Relaxed structures from a DFT study of As on Se's site in free-standing monolayer 2H-MoSe2

They can include metastable forms and reference structures, such as a clean host or a free molecule. Learned potentials proposed many of the starting structures, and made any amorphous part.

A slab (AsMo36Se71, net moment 1 μB), relaxed in HSE06:
108
Lattice="19.6876 0 0 -9.8438 17.05 0 0 0 19" pbc="T T F"
Se 0.004 1.897 7.8
Se 3.293 1.892 7.83
Se 6.565 1.894 7.848
Se 13.117 1.893 7.841
Se 16.389 1.891 7.806
Se -1.635 4.733 7.839
Se 1.644 4.746 7.832
Se 4.929 4.74 7.841
Se 8.206 4.736 7.85
Se 11.483 4.737 7.848
Se 14.765 4.738 7.845
Se -3.279 7.58 7.846
Se 0.001 7.582 7.844
Se 3.282 7.58 7.849
Se 1.639 10.42 7.85
Se 8.204 10.418 7.849
Se -6.559 13.261 7.846
Se 3.277 13.258 7.846
Se 6.558 13.254 7.841
Se 9.846 13.26 7.846
Se -8.202 16.109 7.838
Se -4.917 16.101 7.844
Se -1.64 16.1 7.849
Se 1.636 16.1 7.845
Se 4.917 16.1 7.844
Se 8.192 16.09 7.808
Se 9.844 1.894 7.85
Se 6.564 7.58 7.85
Se 9.846 7.579 7.853
Se 13.127 7.579 7.853
Se -4.921 10.42 7.854
Se -1.641 10.418 7.854
Se 4.922 10.419 7.851
Se 11.486 10.421 7.853
Se -3.282 13.261 7.854
Se -0.001 13.26 7.852
Mo 3.292 0.014 9.488
Mo 13.119 0.001 9.492
Mo 16.425 0.011 9.474
Mo 19.646 0.026 9.454
Mo 1.625 2.829 9.476
Mo 4.92 2.849 9.49
Mo 8.204 2.842 9.499
Mo 11.486 2.843 9.498
Mo 14.772 2.832 9.485
Mo 18.046 2.791 9.455
Mo -3.279 5.684 9.491
Mo 0.016 5.686 9.488
Mo 3.287 5.678 9.491
Mo 6.565 5.684 9.498
Mo 9.845 5.684 9.501
Mo 13.125 5.68 9.498
Mo -4.918 8.523 9.503
Mo -1.64 8.52 9.5
Mo 1.639 8.526 9.498
Mo 4.923 8.525 9.5
Mo 8.204 8.526 9.501
Mo 11.487 8.526 9.503
Mo -6.562 11.371 9.503
Mo -3.281 11.366 9.504
Mo 0.001 11.366 9.502
Mo 3.28 11.367 9.5
Mo 6.565 11.368 9.499
Mo 9.841 11.368 9.499
Mo -8.2 14.211 9.491
Mo -4.925 14.211 9.5
Mo -1.641 14.209 9.502
Mo 1.642 14.209 9.499
Mo 4.92 14.202 9.493
Mo 8.197 14.218 9.485
Mo -3.28 17.048 9.498
Mo 0 17.048 9.499
Se 3.268 1.901 11.14
Se 6.556 1.896 11.145
Se 9.845 1.894 11.149
Se 13.131 1.893 11.143
Se 16.425 1.887 11.138
Se -1.626 4.696 11.117
Se 1.639 4.719 11.139
Se 4.922 4.736 11.145
Se 8.203 4.736 11.15
Se 14.774 4.728 11.139
Se 0.003 7.57 11.148
Se 3.28 7.571 11.145
Se 4.923 10.42 11.149
Se 3.283 13.262 11.149
Se 6.564 13.267 11.144
Se 9.842 13.272 11.139
Se -8.229 16.136 11.117
Se -4.927 16.109 11.147
Se 1.642 16.103 11.149
Se 4.934 16.109 11.129
Se 8.207 16.124 11.137
As 0.016 1.904 11.2
Se 11.486 4.735 11.151
Se -3.276 7.568 11.151
Se 6.562 7.578 11.15
Se 9.845 7.578 11.152
Se 13.128 7.574 11.151
Se -4.922 10.419 11.153
Se -1.64 10.415 11.151
Se 1.641 10.418 11.152
Se 8.204 10.422 11.151
Se 11.483 10.424 11.151
Se -6.568 13.271 11.152
Se -3.284 13.263 11.151
Se 0.002 13.262 11.151
Se -1.641 16.104 11.151

A slab (AsMo36Se71, charge +2, net moment 1 μB), relaxed in HSE06:
108
Lattice="19.6876 0 0 -9.8438 17.05 0 0 0 19" pbc="T T F"
Se -0.003 1.895 7.745
Se 3.287 1.9 7.823
Se 6.574 1.89 7.844
Se 13.119 1.894 7.847
Se 16.402 1.897 7.827
Se -1.647 4.74 7.826
Se 1.645 4.736 7.825
Se 4.926 4.739 7.845
Se -3.283 7.584 7.845
Se -0.003 7.581 7.85
Se 3.285 7.587 7.847
Se -6.554 13.255 7.842
Se 6.558 13.254 7.847
Se 9.842 13.254 7.846
Se -8.204 16.093 7.822
Se -4.919 16.099 7.844
Se 8.205 16.1 7.826
Se 9.844 1.895 7.859
Se 8.208 4.739 7.854
Se 11.484 4.735 7.854
Se 14.757 4.74 7.851
Se 6.566 7.577 7.853
Se 9.842 7.577 7.859
Se 13.125 7.58 7.854
Se -4.924 10.418 7.858
Se -1.638 10.422 7.853
Se 1.643 10.419 7.852
Se 4.921 10.42 7.86
Se 8.204 10.418 7.852
Se 11.485 10.414 7.853
Se -3.277 13.257 7.851
Se 0 13.261 7.86
Se 3.282 13.262 7.853
Se -1.636 16.103 7.851
Se 1.642 16.1 7.854
Se 4.918 16.102 7.853
Mo 3.265 0.01 9.477
Mo 6.563 -0.002 9.5
Mo 13.121 0.007 9.506
Mo 16.425 0.009 9.485
Mo 0.007 0.07 9.452
Mo -1.585 2.813 9.455
Mo 1.578 2.8 9.451
Mo 4.924 2.837 9.489
Mo 8.198 2.846 9.507
Mo 11.489 2.843 9.509
Mo 14.769 2.836 9.495
Mo -3.278 5.686 9.493
Mo 0.003 5.663 9.483
Mo 3.275 5.685 9.491
Mo 6.561 5.681 9.504
Mo 9.848 5.681 9.51
Mo 13.12 5.687 9.506
Mo -4.918 8.519 9.508
Mo -1.647 8.526 9.503
Mo 1.642 8.524 9.503
Mo 4.926 8.519 9.508
Mo 8.2 8.529 9.51
Mo 11.485 8.523 9.51
Mo -3.28 11.365 9.507
Mo 0.005 11.361 9.509
Mo 3.277 11.371 9.509
Mo 6.568 11.366 9.508
Mo 9.846 11.364 9.504
Mo 13.12 11.371 9.506
Mo -8.198 14.207 9.489
Mo -4.921 14.205 9.5
Mo -1.645 14.213 9.507
Mo 1.645 14.207 9.51
Mo 4.926 14.204 9.505
Mo 8.2 14.215 9.492
Mo 0.004 17.046 9.508
Se 3.25 1.898 11.125
Se 16.441 1.899 11.133
Se -1.628 4.707 11.131
Se 1.628 4.702 11.128
Se 4.912 4.73 11.147
Se 14.77 4.734 11.149
Se -0.002 7.559 11.144
Se 9.844 13.269 11.146
Se -8.221 16.126 11.125
Se -4.94 16.111 11.141
Se 4.936 16.112 11.145
Se 8.228 16.131 11.13
Se 6.556 1.891 11.155
Se 9.842 1.895 11.158
Se 13.134 1.896 11.161
Se 8.201 4.738 11.161
Se 11.488 4.734 11.165
Se -3.276 7.57 11.16
Se 3.279 7.571 11.156
Se 6.563 7.572 11.162
Se 9.842 7.578 11.162
Se 13.127 7.578 11.163
Se -4.925 10.419 11.157
Se -1.639 10.417 11.161
Se 1.642 10.413 11.163
Se 4.921 10.419 11.158
Se 8.207 10.423 11.163
Se 11.484 10.42 11.161
Se -6.564 13.269 11.155
Se -3.284 13.262 11.159
Se -0.002 13.261 11.158
Se 3.286 13.265 11.164
Se 6.569 13.266 11.158
Se -1.643 16.106 11.16
Se 1.645 16.102 11.163
As 0 1.894 11.255

A slab (AsMo36Se71, charge -1), relaxed in r2SCAN+rVV10:
108
Lattice="19.822 0 0 -9.911 17.1663 0 0 0 19" pbc="T T F"
Se 0.001 1.907 7.816
Se 3.311 1.898 7.833
Se 6.611 1.903 7.85
Se 13.212 1.903 7.85
Se 16.512 1.897 7.834
Se -1.646 4.779 7.833
Se 1.647 4.779 7.834
Se 4.954 4.767 7.846
Se 14.868 4.767 7.847
Se -3.301 7.633 7.85
Se 0.001 7.638 7.846
Se -6.602 13.35 7.85
Se 6.603 13.35 7.85
Se 9.912 13.353 7.847
Se -8.247 16.211 7.834
Se -4.948 16.208 7.845
Se 4.948 16.207 7.846
Se 8.247 16.21 7.834
Se 9.911 1.905 7.855
Se 8.259 4.766 7.855
Se 11.563 4.766 7.855
Se 3.302 7.633 7.85
Se 6.606 7.63 7.855
Se 9.911 7.629 7.857
Se 13.217 7.63 7.855
Se -4.953 10.491 7.855
Se -1.65 10.494 7.854
Se 1.652 10.494 7.854
Se 4.954 10.491 7.855
Se 8.258 10.491 7.855
Se 11.564 10.491 7.855
Se -3.299 13.35 7.854
Se 0 13.351 7.856
Se 3.3 13.35 7.854
Se -1.649 16.21 7.854
Se 1.649 16.21 7.854
Mo 0 0.011 9.476
Mo -1.641 2.855 9.476
Mo 1.641 2.854 9.476
Mo 4.954 2.857 9.498
Mo 8.259 2.858 9.51
Mo 11.564 2.858 9.51
Mo 14.869 2.857 9.498
Mo -3.299 5.722 9.498
Mo 0 5.73 9.497
Mo 3.3 5.721 9.498
Mo 6.605 5.72 9.508
Mo 9.911 5.72 9.512
Mo 13.218 5.72 9.508
Mo -4.952 8.583 9.51
Mo -1.649 8.586 9.508
Mo 1.65 8.586 9.508
Mo 4.953 8.584 9.511
Mo 8.259 8.583 9.512
Mo 11.564 8.583 9.512
Mo -6.605 11.446 9.51
Mo -3.301 11.445 9.512
Mo 0.001 11.445 9.513
Mo 3.303 11.445 9.513
Mo 6.606 11.446 9.511
Mo 9.911 11.447 9.508
Mo -8.256 14.308 9.498
Mo -4.951 14.305 9.507
Mo -1.65 14.304 9.513
Mo 1.651 14.304 9.513
Mo 4.952 14.304 9.508
Mo 8.258 14.308 9.498
Mo -6.6 17.162 9.496
Mo -3.301 17.163 9.507
Mo 0 17.164 9.512
Mo 3.302 17.162 9.508
Mo 6.601 17.162 9.496
Se 3.28 1.907 11.148
Se 16.543 1.907 11.147
Se -1.639 4.747 11.148
Se 1.639 4.747 11.148
Se -8.271 16.234 11.146
Se 8.272 16.234 11.148
As 0 1.906 11.184
Se 6.598 1.906 11.162
Se 9.911 1.906 11.168
Se 13.225 1.906 11.162
Se 4.945 4.762 11.156
Se 8.256 4.766 11.166
Se 11.567 4.766 11.166
Se 14.878 4.762 11.156
Se -3.297 7.622 11.162
Se 0.001 7.626 11.162
Se 3.298 7.622 11.162
Se 6.604 7.627 11.166
Se 9.911 7.629 11.168
Se 13.219 7.627 11.166
Se -4.954 10.49 11.168
Se -1.651 10.489 11.168
Se 1.652 10.489 11.169
Se 4.955 10.491 11.168
Se 8.26 10.494 11.166
Se 11.563 10.494 11.166
Se -6.61 13.36 11.162
Se -3.304 13.352 11.168
Se 0 13.351 11.171
Se 3.305 13.352 11.169
Se 6.611 13.36 11.162
Se 9.912 13.364 11.156
Se -4.959 16.214 11.161
Se -1.653 16.212 11.168
Se 1.653 16.212 11.168
Se 4.959 16.214 11.162

A slab (AsMo36Se71, charge -1), relaxed in HSE06:
108
Lattice="19.6876 0 0 -9.8438 17.05 0 0 0 19" pbc="T T F"
Se 0 1.894 7.822
Se 3.289 1.884 7.838
Se 16.398 1.884 7.838
Se -1.636 4.748 7.838
Se 1.636 4.748 7.838
Se -8.19 16.101 7.839
Se 8.19 16.1 7.838
Se 6.565 1.891 7.855
Se 9.844 1.892 7.86
Se 13.123 1.891 7.854
Se 4.92 4.735 7.852
Se 8.203 4.734 7.86
Se 11.485 4.734 7.86
Se 14.767 4.735 7.852
Se -3.279 7.582 7.855
Se 0 7.586 7.851
Se 3.28 7.582 7.855
Se 6.561 7.578 7.86
Se 9.844 7.578 7.861
Se 13.127 7.578 7.86
Se -4.92 10.42 7.86
Se -1.64 10.423 7.858
Se 1.64 10.423 7.858
Se 4.92 10.42 7.859
Se 8.202 10.42 7.86
Se 11.486 10.42 7.86
Se -6.558 13.26 7.855
Se -3.278 13.26 7.859
Se 0 13.261 7.86
Se 3.278 13.26 7.858
Se 6.558 13.26 7.854
Se 9.844 13.262 7.852
Se -4.915 16.099 7.852
Se -1.638 16.1 7.859
Se 1.638 16.1 7.858
Se 4.915 16.098 7.851
Mo 0 0.009 9.473
Mo -1.633 2.837 9.472
Mo 1.632 2.837 9.473
Mo 4.92 2.838 9.497
Mo 8.202 2.839 9.508
Mo 11.485 2.839 9.508
Mo 14.768 2.838 9.496
Mo -3.278 5.683 9.496
Mo -0.001 5.691 9.494
Mo 3.277 5.683 9.497
Mo 6.56 5.682 9.506
Mo 9.844 5.682 9.509
Mo 13.128 5.682 9.506
Mo -4.919 8.525 9.508
Mo -1.639 8.528 9.505
Mo 1.639 8.528 9.505
Mo 4.919 8.526 9.508
Mo 8.202 8.525 9.509
Mo 11.486 8.525 9.509
Mo -6.56 11.368 9.508
Mo -3.279 11.367 9.509
Mo 0 11.368 9.509
Mo 3.28 11.368 9.509
Mo 6.561 11.368 9.508
Mo 9.844 11.369 9.506
Mo -8.201 14.211 9.496
Mo -4.918 14.208 9.506
Mo -1.639 14.207 9.51
Mo 1.639 14.207 9.509
Mo 4.918 14.208 9.505
Mo 8.201 14.211 9.496
Mo -6.556 17.046 9.495
Mo -3.279 17.047 9.505
Mo 0 17.048 9.509
Mo 3.279 17.046 9.505
Mo 6.556 17.046 9.494
Se 3.256 1.894 11.139
Se 16.431 1.894 11.138
Se -1.629 4.714 11.139
Se 1.628 4.715 11.139
Se 4.911 4.73 11.147
Se 14.777 4.729 11.147
Se 9.844 13.273 11.147
Se -8.216 16.124 11.139
Se 8.215 16.124 11.138
As -0.001 1.894 11.178
Se 6.553 1.893 11.153
Se 9.844 1.893 11.158
Se 13.134 1.893 11.152
Se 8.2 4.734 11.156
Se 11.488 4.734 11.156
Se -3.275 7.57 11.153
Se 0 7.574 11.152
Se 3.276 7.571 11.153
Se 6.559 7.576 11.156
Se 9.844 7.578 11.158
Se 13.129 7.575 11.156
Se -4.921 10.419 11.158
Se -1.64 10.418 11.158
Se 1.64 10.418 11.158
Se 4.921 10.42 11.158
Se 8.203 10.423 11.156
Se 11.484 10.423 11.156
Se -6.566 13.269 11.153
Se -3.282 13.262 11.158
Se 0 13.261 11.16
Se 3.282 13.262 11.158
Se 6.566 13.269 11.153
Se -4.925 16.105 11.152
Se -1.642 16.103 11.158
Se 1.642 16.102 11.158
Se 4.925 16.104 11.151

A slab (AsMo36Se71, charge -2, net moment 1 μB), relaxed in r2SCAN+rVV10:
108
Lattice="19.822 0 0 -9.911 17.1663 0 0 0 19" pbc="T T F"
Se -0.001 1.906 7.817
Se 3.309 1.898 7.835
Se 16.512 1.897 7.836
Se -1.647 4.778 7.835
Se 1.645 4.777 7.837
Se 4.954 4.767 7.848
Se 0.001 7.637 7.849
Se 9.911 13.354 7.849
Se -8.249 16.211 7.834
Se -4.948 16.208 7.847
Se 8.247 16.212 7.837
Se 6.609 1.903 7.852
Se 9.913 1.905 7.858
Se 13.213 1.904 7.853
Se 8.258 4.766 7.858
Se 11.564 4.765 7.859
Se 14.87 4.766 7.851
Se -3.301 7.631 7.853
Se 3.301 7.632 7.853
Se 6.605 7.629 7.859
Se 9.911 7.629 7.86
Se 13.216 7.629 7.858
Se -4.954 10.49 7.859
Se -1.652 10.493 7.858
Se 1.651 10.492 7.859
Se 4.955 10.491 7.859
Se 8.258 10.492 7.859
Se 11.564 10.49 7.858
Se -3.301 13.349 7.857
Se -6.604 13.352 7.853
Se 0 13.35 7.86
Se 3.3 13.351 7.859
Se 6.603 13.35 7.852
Se -1.65 16.21 7.858
Se 1.649 16.209 7.859
Se 4.949 16.208 7.851
Mo 0.001 0.013 9.477
Mo 9.911 -0.001 9.513
Mo 13.214 -0.002 9.509
Mo -1.639 2.854 9.478
Mo 1.638 2.852 9.477
Mo 4.951 2.858 9.497
Mo 8.257 2.856 9.511
Mo 11.566 2.857 9.512
Mo 14.871 2.854 9.499
Mo -3.296 5.719 9.499
Mo -0.003 5.728 9.497
Mo 3.299 5.719 9.498
Mo 6.602 5.718 9.508
Mo 9.911 5.72 9.513
Mo 13.219 5.72 9.509
Mo -4.953 8.58 9.512
Mo -1.649 8.584 9.509
Mo 1.651 8.583 9.509
Mo 4.951 8.583 9.512
Mo 8.258 8.583 9.513
Mo 11.564 8.583 9.513
Mo -6.607 11.447 9.511
Mo -3.303 11.443 9.513
Mo -0.001 11.444 9.514
Mo 3.303 11.444 9.514
Mo 6.606 11.448 9.512
Mo 9.912 11.449 9.509
Mo -8.258 14.312 9.498
Mo -4.952 14.307 9.508
Mo -1.651 14.303 9.514
Mo 1.65 14.304 9.515
Mo 4.955 14.303 9.509
Mo 8.256 14.31 9.499
Mo -6.603 17.161 9.495
Mo -3.304 17.163 9.507
Mo 6.602 17.164 9.498
Se 3.278 1.906 11.144
Se 16.544 1.907 11.148
Se -1.639 4.746 11.148
Se 1.638 4.745 11.145
Se -8.272 16.234 11.146
Se 8.272 16.235 11.146
As 0 1.906 11.183
Se 6.596 1.905 11.16
Se 9.912 1.907 11.166
Se 13.225 1.906 11.163
Se 4.944 4.76 11.155
Se 8.254 4.766 11.164
Se 11.567 4.765 11.165
Se 14.88 4.76 11.155
Se -3.297 7.619 11.161
Se 0.001 7.624 11.161
Se 3.297 7.62 11.161
Se 6.603 7.625 11.164
Se 9.911 7.629 11.166
Se 13.218 7.626 11.165
Se -4.955 10.489 11.166
Se -1.653 10.488 11.167
Se 1.651 10.487 11.167
Se 4.956 10.49 11.167
Se 8.26 10.495 11.164
Se 11.562 10.494 11.165
Se -6.612 13.362 11.16
Se -3.306 13.351 11.166
Se 0 13.351 11.169
Se 3.305 13.353 11.167
Se 6.612 13.36 11.162
Se 9.912 13.365 11.155
Se -4.96 16.215 11.16
Se -1.655 16.213 11.166
Se 1.653 16.212 11.167
Se 4.96 16.214 11.161

A slab (AsMo36Se71, charge +1), relaxed in HSE06:
108
Lattice="19.6876 0 0 -9.8438 17.05 0 0 0 19" pbc="T T F"
Se 0.006 1.902 7.783
Se 3.298 1.894 7.823
Se 6.566 1.895 7.847
Se 9.843 1.895 7.849
Se 13.112 1.894 7.838
Se 16.382 1.9 7.791
Se -1.636 4.723 7.848
Se 1.645 4.742 7.838
Se 4.933 4.744 7.838
Se 8.207 4.737 7.847
Se 11.479 4.74 7.845
Se 14.761 4.743 7.845
Se -3.281 7.58 7.846
Se 0.001 7.582 7.844
Se 6.564 7.581 7.849
Se 1.637 10.418 7.85
Se 8.204 10.415 7.847
Se 6.554 13.25 7.837
Se -6.558 13.259 7.843
Se 3.276 13.254 7.842
Se 9.847 13.259 7.848
Se -8.209 16.114 7.841
Se -4.916 16.101 7.842
Se -1.64 16.098 7.845
Se 1.633 16.099 7.84
Se 4.921 16.103 7.848
Se 8.196 16.083 7.799
Se 3.283 7.578 7.85
Se 9.847 7.581 7.853
Se 13.126 7.579 7.853
Se -4.922 10.42 7.856
Se -1.641 10.414 7.856
Se 4.923 10.419 7.852
Se 11.484 10.421 7.853
Se -3.285 13.26 7.854
Se -0.001 13.259 7.853
Mo 19.628 0.052 9.445
Mo 3.295 0.024 9.484
Mo 13.111 0.002 9.49
Mo 16.446 0.031 9.467
Mo 1.625 2.81 9.478
Mo 8.204 2.844 9.498
Mo 11.487 2.848 9.497
Mo 14.774 2.83 9.483
Mo 18.04 2.755 9.453
Mo 4.918 2.854 9.489
Mo -3.284 5.685 9.493
Mo 0.018 5.69 9.491
Mo 3.292 5.674 9.493
Mo 6.568 5.685 9.498
Mo 9.844 5.685 9.501
Mo 13.119 5.678 9.499
Mo -4.919 8.523 9.505
Mo -1.64 8.513 9.504
Mo 1.638 8.524 9.501
Mo 4.923 8.525 9.501
Mo 8.203 8.526 9.503
Mo 11.487 8.527 9.505
Mo -6.565 11.372 9.505
Mo -3.281 11.366 9.505
Mo 0 11.365 9.504
Mo 3.278 11.365 9.5
Mo 6.569 11.368 9.5
Mo 9.837 11.367 9.5
Mo -8.195 14.21 9.491
Mo -4.931 14.212 9.501
Mo -1.642 14.209 9.502
Mo 1.645 14.211 9.498
Mo 4.92 14.197 9.491
Mo 8.191 14.221 9.484
Mo -3.277 17.046 9.496
Mo -0.001 17.047 9.498
Se 3.276 1.9 11.145
Se 6.557 1.897 11.143
Se 9.845 1.895 11.147
Se 13.127 1.892 11.142
Se 16.417 1.889 11.147
Se -1.628 4.685 11.108
Se 1.642 4.715 11.137
Se 4.927 4.737 11.149
Se 14.769 4.73 11.141
Se 3.281 7.569 11.148
Se 6.56 13.265 11.147
Se 9.842 13.273 11.139
Se -8.233 16.146 11.105
Se -4.927 16.112 11.146
Se 4.941 16.116 11.117
Se 8.207 16.124 11.136
As 0.02 1.908 11.217
Se 8.204 4.735 11.152
Se 11.482 4.736 11.154
Se -3.279 7.567 11.157
Se 0.003 7.57 11.155
Se 6.562 7.578 11.153
Se 9.845 7.579 11.154
Se 13.126 7.573 11.153
Se -4.923 10.42 11.156
Se -1.64 10.413 11.154
Se 1.64 10.417 11.155
Se 4.923 10.42 11.15
Se 8.203 10.419 11.156
Se 11.48 10.424 11.154
Se -6.568 13.27 11.158
Se -3.286 13.265 11.152
Se 0.003 13.263 11.151
Se 3.282 13.261 11.151
Se -1.641 16.103 11.153
Se 1.64 16.103 11.151

A slab (AsMo36Se71, charge +1, net moment 2 μB), relaxed in rev-vdW-DF2:
108
Lattice="19.8217 0 0 -9.9108 17.1661 0 0 0 19" pbc="T T F"
Se 0 1.907 7.771
Se 3.31 1.905 7.805
Se 6.612 1.905 7.82
Se 9.911 1.907 7.827
Se 13.209 1.905 7.82
Se 16.512 1.905 7.805
Se -1.653 4.775 7.805
Se 1.653 4.775 7.805
Se 4.958 4.77 7.82
Se 8.26 4.768 7.825
Se 11.561 4.768 7.824
Se 14.863 4.77 7.819
Se -3.304 7.635 7.82
Se 0 7.635 7.819
Se 3.304 7.635 7.82
Se 6.608 7.631 7.824
Se 9.911 7.629 7.827
Se 13.214 7.631 7.824
Se -4.955 10.491 7.827
Se -1.651 10.493 7.823
Se 1.651 10.493 7.823
Se 4.955 10.491 7.827
Se 8.258 10.489 7.824
Se 11.564 10.489 7.824
Se -6.603 13.348 7.82
Se 6.603 13.348 7.82
Se 9.911 13.348 7.819
Se -3.302 13.351 7.823
Se 0 13.351 7.827
Se 3.302 13.351 7.823
Se -8.254 16.208 7.805
Se -4.951 16.21 7.82
Se -1.65 16.211 7.823
Se 1.65 16.211 7.823
Se 4.951 16.21 7.819
Se 8.254 16.208 7.805
Mo 0 0.031 9.464
Mo 3.3 0.002 9.484
Mo 6.61 -0.001 9.496
Mo 13.212 -0.001 9.496
Mo 16.522 0.002 9.484
Mo -1.625 2.846 9.463
Mo 1.624 2.846 9.464
Mo 4.955 2.859 9.489
Mo 8.257 2.861 9.499
Mo 11.564 2.861 9.499
Mo 14.867 2.859 9.488
Mo -3.301 5.723 9.488
Mo 0 5.718 9.484
Mo 3.301 5.723 9.488
Mo 6.608 5.723 9.497
Mo 9.911 5.721 9.5
Mo 13.213 5.723 9.497
Mo -4.955 8.582 9.499
Mo -1.652 8.585 9.496
Mo 1.652 8.585 9.496
Mo 4.955 8.582 9.499
Mo 8.258 8.584 9.5
Mo 11.564 8.584 9.5
Mo -6.608 11.445 9.499
Mo -3.301 11.446 9.499
Mo 0 11.443 9.499
Mo 3.301 11.446 9.499
Mo 6.608 11.445 9.499
Mo 9.911 11.443 9.497
Mo -8.257 14.307 9.488
Mo -4.954 14.303 9.496
Mo -1.653 14.306 9.499
Mo 1.653 14.306 9.499
Mo 4.954 14.303 9.496
Mo 8.257 14.307 9.488
Mo 0 17.163 9.499
As 0 1.907 11.229
Se 3.279 1.91 11.154
Se 6.601 1.907 11.171
Se 9.911 1.907 11.173
Se 13.221 1.907 11.17
Se 16.543 1.91 11.153
Se -1.642 4.746 11.153
Se 1.642 4.746 11.154
Se 4.95 4.765 11.165
Se 8.257 4.768 11.174
Se 11.565 4.768 11.174
Se 14.872 4.765 11.164
Se -3.3 7.624 11.17
Se 0 7.621 11.165
Se 3.3 7.624 11.17
Se 6.606 7.628 11.174
Se 9.911 7.629 11.174
Se 13.216 7.628 11.174
Se -4.955 10.491 11.172
Se -1.651 10.489 11.174
Se 1.651 10.489 11.174
Se 4.955 10.491 11.172
Se 8.26 10.492 11.174
Se 11.562 10.492 11.174
Se -6.61 13.357 11.17
Se -3.304 13.353 11.174
Se 0 13.351 11.173
Se 3.304 13.353 11.174
Se 6.61 13.357 11.17
Se 9.911 13.358 11.164
Se -8.274 16.232 11.154
Se -4.963 16.217 11.165
Se -1.653 16.212 11.174
Se 1.653 16.212 11.174
Se 4.963 16.217 11.165
Se 8.273 16.232 11.154

A slab (AsMo36Se71, net moment 1 μB), relaxed in rev-vdW-DF2:
108
Lattice="19.8217 0 0 -9.9108 17.1661 0 0 0 19" pbc="T T F"
Se 0.004 1.91 7.784
Se 3.313 1.903 7.81
Se 6.609 1.906 7.825
Se 9.911 1.906 7.827
Se 13.208 1.905 7.819
Se 16.505 1.903 7.795
Se -1.646 4.769 7.815
Se 1.651 4.777 7.812
Se 4.96 4.771 7.818
Se 8.26 4.767 7.826
Se 11.561 4.769 7.825
Se 14.867 4.77 7.822
Se -3.302 7.633 7.823
Se 0.001 7.635 7.82
Se 3.303 7.632 7.826
Se 6.607 7.631 7.827
Se 9.913 7.631 7.829
Se 13.216 7.63 7.828
Se -4.954 10.491 7.829
Se -1.651 10.49 7.829
Se 1.65 10.493 7.826
Se 4.955 10.491 7.827
Se 8.259 10.489 7.826
Se 11.563 10.492 7.828
Se 3.3 13.348 7.823
Se 6.602 13.347 7.819
Se -6.603 13.351 7.822
Se -3.303 13.351 7.828
Se 0 13.351 7.828
Se 9.912 13.352 7.822
Se -8.255 16.217 7.814
Se -4.949 16.21 7.819
Se -1.65 16.209 7.825
Se 1.647 16.21 7.823
Se 4.951 16.21 7.822
Se 8.249 16.204 7.795
Mo 3.314 0.006 9.487
Mo 13.209 -0.001 9.494
Mo 16.528 0.007 9.48
Mo 19.798 0.023 9.461
Mo 18.176 2.827 9.462
Mo 1.638 2.85 9.476
Mo 4.953 2.866 9.49
Mo 8.26 2.86 9.499
Mo 11.565 2.861 9.498
Mo 14.869 2.853 9.486
Mo -3.3 5.724 9.49
Mo 0.009 5.729 9.489
Mo 3.307 5.717 9.49
Mo 6.608 5.722 9.497
Mo 9.911 5.722 9.5
Mo 13.214 5.719 9.497
Mo -4.952 8.583 9.501
Mo -1.651 8.58 9.499
Mo 1.65 8.586 9.498
Mo 4.954 8.584 9.499
Mo 8.259 8.583 9.5
Mo 11.565 8.585 9.501
Mo -6.606 11.447 9.501
Mo -3.302 11.445 9.501
Mo 0 11.445 9.501
Mo 3.301 11.444 9.499
Mo 6.609 11.446 9.498
Mo 9.908 11.446 9.497
Mo -8.254 14.308 9.49
Mo -4.957 14.307 9.498
Mo -1.651 14.304 9.501
Mo 1.653 14.306 9.499
Mo 4.952 14.301 9.494
Mo 8.253 14.312 9.486
Mo -3.301 17.163 9.497
Mo -0.001 17.164 9.499
Se -1.638 4.737 11.146
Se -8.279 16.241 11.145
As 0.007 1.912 11.216
Se 3.287 1.91 11.16
Se 6.6 1.908 11.166
Se 9.912 1.907 11.171
Se 13.221 1.905 11.167
Se 16.537 1.904 11.159
Se 1.646 4.751 11.16
Se 4.953 4.767 11.167
Se 8.258 4.767 11.172
Se 11.564 4.767 11.172
Se 14.875 4.762 11.162
Se -3.299 7.622 11.172
Se 0.002 7.625 11.171
Se 3.3 7.622 11.167
Se 6.606 7.629 11.172
Se 9.912 7.63 11.173
Se 13.217 7.626 11.172
Se -4.954 10.491 11.174
Se -1.651 10.487 11.173
Se 1.651 10.49 11.174
Se 4.956 10.492 11.172
Se 8.259 10.493 11.172
Se 11.561 10.495 11.172
Se -6.611 13.359 11.172
Se -3.306 13.354 11.172
Se 0.002 13.352 11.173
Se 3.304 13.352 11.172
Se 6.608 13.358 11.167
Se 9.91 13.364 11.161
Se -4.959 16.216 11.169
Se -1.652 16.212 11.173
Se 1.652 16.212 11.172
Se 4.964 16.218 11.157
Se 8.267 16.232 11.158
